Relaxed surfaces of Co8N (Fm-3m)

Miller indices refer to the conventional cell with roughly a = 7.2 Å. A slab's termination, or an adsorbate's site, needn't be the most stable one. Unless it was free, the lattice is the bulk crystal's, which may come from another functional.

A (111) slab (48 Co and 6 N atoms, net moment 83.4 μB), relaxed in r2SCAN:
54
Lattice="5.0705 0 0 0 8.7824 0 0 0 26.4402" pbc="T T F"
N 0 8.774 7.126
Co 1.304 0.763 8.057
Co 3.767 0.763 8.057
Co 0 2.965 8.145
Co 2.535 7.246 8.138
Co 0 7.264 8.057
Co 2.535 2.938 8.163
Co 1.28 5.112 8.161
Co 3.791 5.112 8.161
Co 2.535 0.055 10.026
Co 1.311 2.149 10.04
Co 3.76 2.149 10.04
Co 1.205 6.565 10.049
Co 3.866 6.565 10.049
Co 2.535 4.389 10.086
Co 0 4.466 10.066
Co 0 8.779 10.065
N 0 2.929 11.162
N 2.535 7.321 11.167
Co 0 1.394 12.228
Co 2.535 1.463 12.186
Co 1.326 3.695 12.231
Co 3.745 3.695 12.231
Co 2.535 5.792 12.241
Co 0 5.856 12.203
Co 1.207 8.085 12.233
Co 3.864 8.085 12.233
Co 1.207 0.697 14.207
Co 3.864 0.697 14.207
Co 0 2.926 14.237
Co 2.535 2.991 14.199
Co 1.326 5.088 14.21
Co 3.745 5.088 14.21
Co 0 7.388 14.212
Co 2.535 7.32 14.254
N 2.535 1.461 15.273
N 0 5.854 15.278
Co 0 0.003 16.375
Co 1.205 2.217 16.391
Co 3.866 2.217 16.391
Co 0 4.317 16.375
Co 2.535 4.393 16.354
Co 1.311 6.634 16.4
Co 3.76 6.634 16.4
Co 2.535 8.727 16.415
Co 2.535 1.536 18.302
Co 1.28 3.67 18.28
Co 3.791 3.67 18.28
Co 0 5.817 18.295
Co 2.535 5.844 18.277
Co 0 1.518 18.384
Co 1.304 8.02 18.383
Co 3.767 8.02 18.383
N 0 0.009 19.315

A (111) slab with H added as an adsorbate (96 Co, 1 H and 12 N atoms, net moment 167.1 μB), relaxed in r2SCAN with the first 54 atoms held:
109
Lattice="5.0705 8.7824 0 -5.0705 8.7824 0 0 0 26.4402" pbc="T T F"
N 0 8.774 5.876
N 0 17.556 5.876
Co 0 7.264 6.807
Co -3.767 9.545 6.807
Co -1.304 9.545 6.807
Co 1.304 9.545 6.807
Co 3.767 9.545 6.807
Co 0 16.046 6.807
Co 0 2.965 6.895
Co -1.28 5.112 6.911
Co 1.28 5.112 6.911
Co -2.535 7.246 6.888
Co 2.535 7.246 6.888
Co -2.535 11.72 6.913
Co 0 11.747 6.895
Co 2.535 11.72 6.913
Co -1.28 13.895 6.911
Co 1.28 13.895 6.911
Co 0 4.466 8.816
Co -1.205 6.565 8.799
Co 1.205 6.565 8.799
Co -2.535 8.838 8.776
Co 0 8.779 8.815
Co 2.535 8.838 8.776
Co -3.76 10.931 8.79
Co -1.311 10.931 8.79
Co 1.311 10.931 8.79
Co 3.76 10.931 8.79
Co -2.535 13.172 8.836
Co 0 13.248 8.816
Co 2.535 13.172 8.836
Co -1.205 15.347 8.799
Co 1.205 15.347 8.799
Co 0 17.561 8.815
N 0 2.929 9.912
N -2.535 7.321 9.917
N 2.535 7.321 9.917
N 0 11.711 9.912
Co -2.535 10.245 10.936
Co 2.535 10.245 10.936
Co 0 1.394 10.978
Co -1.326 3.695 10.981
Co 1.326 3.695 10.981
Co -2.535 5.792 10.991
Co 2.535 5.792 10.991
Co 0 5.856 10.953
Co -3.864 8.085 10.983
Co -1.207 8.085 10.983
Co 1.207 8.085 10.983
Co 3.864 8.085 10.983
Co 0 10.177 10.978
Co -1.326 12.477 10.981
Co 1.326 12.477 10.981
Co 0 14.639 10.953
Co -2.536 11.774 12.949
Co 2.536 11.774 12.949
Co 0 2.927 12.984
Co -1.324 5.089 12.96
Co 1.324 5.089 12.96
Co -2.535 7.319 13
Co 2.535 7.319 13
Co 0 7.385 12.962
Co -3.863 9.48 12.954
Co -1.207 9.478 12.958
Co 1.207 9.478 12.958
Co 3.863 9.48 12.954
Co 0 11.708 12.991
Co -1.326 13.871 12.962
Co 1.326 13.871 12.962
Co 0 16.168 12.96
N 0 5.852 14.034
N -2.536 10.246 14.026
N 2.536 10.246 14.026
N 0 14.637 14.034
Co 0 0.006 15.121
Co -1.203 2.218 15.134
Co 1.203 2.218 15.134
Co 0 4.315 15.121
Co -3.761 6.639 15.145
Co -1.313 6.633 15.146
Co 1.313 6.633 15.146
Co 3.761 6.639 15.145
Co 0 8.787 15.12
Co -1.203 11.001 15.144
Co 1.203 11.001 15.144
Co 0 13.098 15.132
Co -2.532 13.173 15.103
Co 2.532 13.173 15.103
Co -2.54 8.727 15.159
Co 2.54 8.727 15.159
Co -1.277 3.662 17.027
Co 1.277 3.662 17.027
Co -2.537 5.844 17.023
Co 0 5.813 17.044
Co 2.537 5.844 17.023
Co -2.534 10.311 17.047
Co 2.534 10.311 17.047
Co -1.284 12.452 17.036
Co 1.284 12.452 17.036
Co 0 14.594 17.042
Co 0 1.516 17.128
Co -3.755 8.012 17.133
Co -1.306 8.022 17.133
Co 1.306 8.022 17.133
Co 3.755 8.012 17.133
Co 0 10.296 17.141
N 0 8.782 18.07
N 0 17.563 18.221
H 0 17.538 19.237

A (111) slab with S added as an adsorbate (96 Co, 12 N and 1 S atoms, net moment 166.9 μB), relaxed in r2SCAN with the first 54 atoms held:
109
Lattice="5.0705 8.7824 0 -5.0705 8.7824 0 0 0 26.4402" pbc="T T F"
N 0 8.774 5.876
N 0 17.556 5.876
Co 0 7.264 6.807
Co -3.767 9.545 6.807
Co -1.304 9.545 6.807
Co 1.304 9.545 6.807
Co 3.767 9.545 6.807
Co 0 16.046 6.807
Co 0 2.965 6.895
Co -1.28 5.112 6.911
Co 1.28 5.112 6.911
Co -2.535 7.246 6.888
Co 2.535 7.246 6.888
Co -2.535 11.72 6.913
Co 0 11.747 6.895
Co 2.535 11.72 6.913
Co -1.28 13.895 6.911
Co 1.28 13.895 6.911
Co 0 4.466 8.816
Co -1.205 6.565 8.799
Co 1.205 6.565 8.799
Co -2.535 8.838 8.776
Co 0 8.779 8.815
Co 2.535 8.838 8.776
Co -3.76 10.931 8.79
Co -1.311 10.931 8.79
Co 1.311 10.931 8.79
Co 3.76 10.931 8.79
Co -2.535 13.172 8.836
Co 0 13.248 8.816
Co 2.535 13.172 8.836
Co -1.205 15.347 8.799
Co 1.205 15.347 8.799
Co 0 17.561 8.815
N 0 2.929 9.912
N -2.535 7.321 9.917
N 2.535 7.321 9.917
N 0 11.711 9.912
Co -2.535 10.245 10.936
Co 2.535 10.245 10.936
Co 0 1.394 10.978
Co -1.326 3.695 10.981
Co 1.326 3.695 10.981
Co -2.535 5.792 10.991
Co 2.535 5.792 10.991
Co 0 5.856 10.953
Co -3.864 8.085 10.983
Co -1.207 8.085 10.983
Co 1.207 8.085 10.983
Co 3.864 8.085 10.983
Co 0 10.177 10.978
Co -1.326 12.477 10.981
Co 1.326 12.477 10.981
Co 0 14.639 10.953
Co -2.535 11.772 12.948
Co -0.001 2.927 12.985
Co -1.329 5.086 12.967
Co 1.327 5.089 12.96
Co -2.535 7.318 13.002
Co 2.535 7.32 13.001
Co 0.001 7.387 12.962
Co -3.862 9.479 12.957
Co -1.209 9.479 12.957
Co 1.207 9.48 12.955
Co 3.863 9.48 12.955
Co 0.001 11.71 12.985
Co 2.535 11.778 12.953
Co -1.327 13.871 12.96
Co 1.329 13.869 12.967
Co -0.001 16.17 12.962
N 0.001 5.853 14.031
N -2.535 10.249 14.026
N 2.535 10.247 14.02
N -0.001 14.635 14.031
Co -1.212 2.218 15.144
Co 1.202 2.218 15.13
Co -0.004 4.318 15.122
Co -2.535 4.393 15.135
Co 2.535 4.4 15.095
Co -3.761 6.634 15.148
Co -1.309 6.634 15.148
Co 0.005 8.784 15.115
Co 5.065 8.784 15.115
Co -1.202 11 15.13
Co 1.212 11 15.144
Co 0.004 13.101 15.122
Co 1.311 6.636 15.154
Co 3.759 6.636 15.154
Co -2.535 8.731 15.158
Co 2.535 8.732 15.164
Co 1.282 3.671 17.016
Co 0.025 5.826 17.048
Co 2.535 5.834 17.029
Co -2.535 10.318 17.041
Co 2.535 10.275 17.049
Co -1.282 12.453 17.016
Co -0.025 14.608 17.048
Co 0.011 1.51 17.121
Co -1.22 3.639 17.089
Co -2.535 5.903 17.079
Co -3.766 8.03 17.118
Co -1.305 8.03 17.118
Co 1.304 8.027 17.131
Co 3.767 8.027 17.131
Co -0.011 10.292 17.121
Co 1.22 12.421 17.089
N 0 0.003 18.067
N 0 8.786 18.067
S -2.535 4.398 18.672

A (111) slab with S added as an adsorbate (96 Co, 12 N and 1 S atoms, net moment 167.5 μB), relaxed in r2SCAN with the first 54 atoms held:
109
Lattice="5.0705 8.7824 0 -5.0705 8.7824 0 0 0 26.4402" pbc="T T F"
N 0 8.774 5.876
N 0 17.556 5.876
Co 0 7.264 6.807
Co -3.767 9.545 6.807
Co -1.304 9.545 6.807
Co 1.304 9.545 6.807
Co 3.767 9.545 6.807
Co 0 16.046 6.807
Co 0 2.965 6.895
Co -1.28 5.112 6.911
Co 1.28 5.112 6.911
Co -2.535 7.246 6.888
Co 2.535 7.246 6.888
Co -2.535 11.72 6.913
Co 0 11.747 6.895
Co 2.535 11.72 6.913
Co -1.28 13.895 6.911
Co 1.28 13.895 6.911
Co 0 4.466 8.816
Co -1.205 6.565 8.799
Co 1.205 6.565 8.799
Co -2.535 8.838 8.776
Co 0 8.779 8.815
Co 2.535 8.838 8.776
Co -3.76 10.931 8.79
Co -1.311 10.931 8.79
Co 1.311 10.931 8.79
Co 3.76 10.931 8.79
Co -2.535 13.172 8.836
Co 0 13.248 8.816
Co 2.535 13.172 8.836
Co -1.205 15.347 8.799
Co 1.205 15.347 8.799
Co 0 17.561 8.815
N 0 2.929 9.912
N -2.535 7.321 9.917
N 2.535 7.321 9.917
N 0 11.711 9.912
Co -2.535 10.245 10.936
Co 2.535 10.245 10.936
Co 0 1.394 10.978
Co -1.326 3.695 10.981
Co 1.326 3.695 10.981
Co -2.535 5.792 10.991
Co 2.535 5.792 10.991
Co 0 5.856 10.953
Co -3.864 8.085 10.983
Co -1.207 8.085 10.983
Co 1.207 8.085 10.983
Co 3.864 8.085 10.983
Co 0 10.177 10.978
Co -1.326 12.477 10.981
Co 1.326 12.477 10.981
Co 0 14.639 10.953
Co -2.537 11.776 12.946
Co 2.534 11.779 12.945
Co -0.001 2.931 12.99
Co -1.326 5.092 12.972
Co 1.319 5.092 12.965
Co -2.532 7.316 13.008
Co 2.532 7.318 13.003
Co -0.002 7.382 12.968
Co -3.861 9.483 12.954
Co -1.208 9.476 12.954
Co 1.204 9.478 12.955
Co 3.866 9.483 12.955
Co -0.003 11.709 12.984
Co -1.329 13.869 12.958
Co 1.327 13.869 12.958
Co 0.004 16.172 12.963
N -2.537 10.246 14.018
N 2.533 10.245 14.011
N -0.003 14.636 14.023
N 0 5.852 14.059
Co -1.206 2.214 15.133
Co 1.208 2.22 15.135
Co -0.011 4.31 15.147
Co -2.531 4.399 15.13
Co 2.532 4.398 15.098
Co -3.757 6.631 15.146
Co 1.318 6.64 15.135
Co 3.76 6.639 15.143
Co -2.535 8.725 15.144
Co 0.001 8.786 15.12
Co 5.067 8.785 15.108
Co -1.202 10.998 15.138
Co 1.209 11.008 15.129
Co 0.004 13.098 15.117
Co -1.307 6.635 15.196
Co 2.539 8.73 15.154
Co 1.307 3.659 17.033
Co 2.547 5.848 17.022
Co -2.528 10.317 17.042
Co 2.536 10.311 17.038
Co -1.277 12.462 17.022
Co 1.26 12.452 17.028
Co 0.004 14.606 17.038
Co -0.003 1.511 17.111
Co -1.269 3.634 17.1
Co 0.065 5.829 17.139
Co -2.548 5.869 17.11
Co -3.771 8.022 17.112
Co 1.311 8.033 17.115
Co 3.766 8.025 17.123
Co -1.316 8.086 17.134
Co 0.018 10.319 17.126
N 0.001 0.007 18.06
N 0.032 8.818 18.063
S -1.281 5.081 18.739

A (111) slab (24 Co and 3 N atoms, net moment 42.3 μB), relaxed in r2SCAN with the first 9 atoms held:
27
Lattice="5.0705 0 0 -2.5353 4.3912 0 0 0 25.4052" pbc="T T F"
N 0 2.927 11.15
Co 0 1.395 12.234
Co 2.535 1.464 12.185
Co -1.327 3.694 12.234
Co 1.327 3.694 12.234
Co 1.208 0.698 14.207
Co 3.862 0.698 14.207
Co 2.535 2.996 14.207
Co 0 2.927 14.255
N 0 0 7.112
Co 1.301 0.751 8.063
Co 3.769 0.751 8.063
Co 0 2.927 8.139
Co 2.535 2.889 8.063
Co 2.535 0.058 10.027
Co 1.318 2.166 10.027
Co 3.752 2.166 10.027
Co 0 0 10.072
N 2.535 1.464 15.267
Co 0 0 16.375
Co -1.213 2.227 16.403
Co 1.213 2.227 16.403
Co 0 4.328 16.403
Co 0 1.462 18.307
Co 2.535 1.464 18.315
Co -1.269 3.66 18.307
Co 1.269 3.66 18.307

A (100) slab (24 Co and 3 N atoms, net moment 43.1 μB), relaxed in r2SCAN with the first 9 atoms held:
27
Lattice="5.0705 0 0 0 5.0705 0 0 0 23.0676" pbc="T T F"
Co 1.208 1.208 10.595
Co 3.862 1.208 10.595
N 2.535 2.535 10.595
Co 1.208 3.862 10.595
Co 3.862 3.862 10.595
Co 0 0 12.304
Co 2.535 0 12.388
Co 0 2.535 12.388
Co 2.535 2.535 12.472
N 0 0 6.698
Co 1.309 1.309 7.108
Co 3.762 1.309 7.108
Co 1.309 3.762 7.108
Co 3.762 3.762 7.108
Co 2.535 2.535 8.717
Co 0 0 8.81
Co 2.535 0 8.773
Co 0 2.535 8.773
N 0 0 14.148
Co 1.332 1.332 14.195
Co 3.739 1.332 14.195
Co 1.332 3.739 14.195
Co 3.739 3.739 14.195
Co 2.535 0 15.944
Co 0 2.535 15.944
Co 2.535 2.535 15.943
Co 0 0 16.069

A (110) slab (40 Co and 5 N atoms, net moment 69.3 μB), relaxed in r2SCAN:
45
Lattice="5.0705 0 0 0 7.1708 0 0 0 26.5773" pbc="T T F"
Co 1.266 0 7.194
Co 3.804 0 7.194
Co 2.535 1.777 8.238
N 2.535 3.585 8.151
Co 2.535 5.394 8.238
Co 0 1.726 8.302
Co 0 5.445 8.302
Co 1.339 0 9.459
Co 3.732 0 9.459
Co 1.225 3.585 9.476
Co 3.846 3.585 9.476
Co 2.535 1.813 10.731
Co 0 1.876 10.742
Co 0 5.294 10.742
Co 2.535 5.358 10.731
N 0 0 10.795
Co 1.22 3.585 11.932
Co 3.85 3.585 11.932
Co 1.334 0 12.091
Co 3.736 0 12.091
Co 2.535 1.719 13.289
Co 0 1.81 13.289
N 2.535 3.585 13.289
Co 0 5.361 13.289
Co 2.535 5.452 13.289
Co 1.334 0 14.486
Co 3.736 0 14.486
Co 1.22 3.585 14.646
Co 3.85 3.585 14.646
N 0 0 15.782
Co 2.535 1.813 15.846
Co 0 1.876 15.836
Co 0 5.294 15.836
Co 2.535 5.358 15.846
Co 1.339 0 17.119
Co 3.732 0 17.119
Co 1.225 3.585 17.102
Co 3.846 3.585 17.102
Co 0 1.726 18.275
Co 2.535 1.777 18.339
Co 0 5.445 18.275
Co 2.535 5.394 18.339
N 2.535 3.585 18.426
Co 1.266 0 19.383
Co 3.804 0 19.383

A (331) slab (56 Co and 7 N atoms, net moment 98 μB), relaxed in r2SCAN with the first 28 atoms held:
63
Lattice="5.0705 0 0 2.5353 11.0509 0 0 0 26.2424" pbc="T T F"
N 0 0 10.654
Co 1.208 3.767 11.007
Co 3.862 3.767 11.007
Co 2.535 9.224 11.084
Co 5.071 9.306 11.065
Co 1.327 0.304 11.945
Co 3.743 0.304 11.945
Co 5.071 5.816 11.887
Co 2.535 5.898 11.868
N 2.535 4.071 12.299
Co 2.535 2.245 12.729
Co 5.071 2.327 12.71
Co 3.743 7.838 12.652
Co 6.398 7.838 12.652
Co 2.535 9.888 13.532
Co 5.071 9.97 13.513
Co 1.208 4.376 13.59
Co 3.862 4.376 13.59
N 5.071 8.143 13.944
Co 1.327 0.859 14.297
Co 3.743 0.859 14.297
Co 5.071 6.316 14.374
Co 2.535 6.398 14.355
Co 2.535 2.908 15.178
Co 5.071 2.99 15.158
Co 3.743 8.447 15.235
Co 6.398 8.447 15.235
N 5.071 1.163 15.589
Co 3.801 10.244 7.183
Co 6.34 10.244 7.183
N 2.535 2.903 7.473
Co 2.535 1.164 7.81
Co 5.071 1.131 7.858
Co 5.071 8.736 8.63
Co 1.234 3.234 8.651
Co 3.836 3.234 8.651
Co 2.535 8.815 8.671
N 5.071 6.95 8.955
Co 3.879 10.757 9.382
Co 6.262 10.757 9.382
Co 2.535 5.194 9.544
Co 5.071 5.2 9.455
Co 2.535 1.765 10.227
Co 5.071 1.833 10.204
Co 3.759 7.261 10.249
Co 6.382 7.261 10.249
Co 1.225 4.956 16
Co 3.845 4.956 16
Co 2.535 10.378 16.024
Co 5.071 10.439 16.003
Co 5.071 7.062 16.739
Co 2.535 7.029 16.824
Co 1.342 1.463 16.859
Co 3.729 1.463 16.859
N 2.535 5.268 17.29
Co 3.806 9.042 17.537
Co 6.335 9.042 17.537
Co 5.071 3.386 17.59
Co 2.535 3.476 17.633
Co 5.071 11.01 18.331
Co 2.535 11.015 18.354
Co 1.27 1.911 19.06
Co 3.801 1.911 19.06
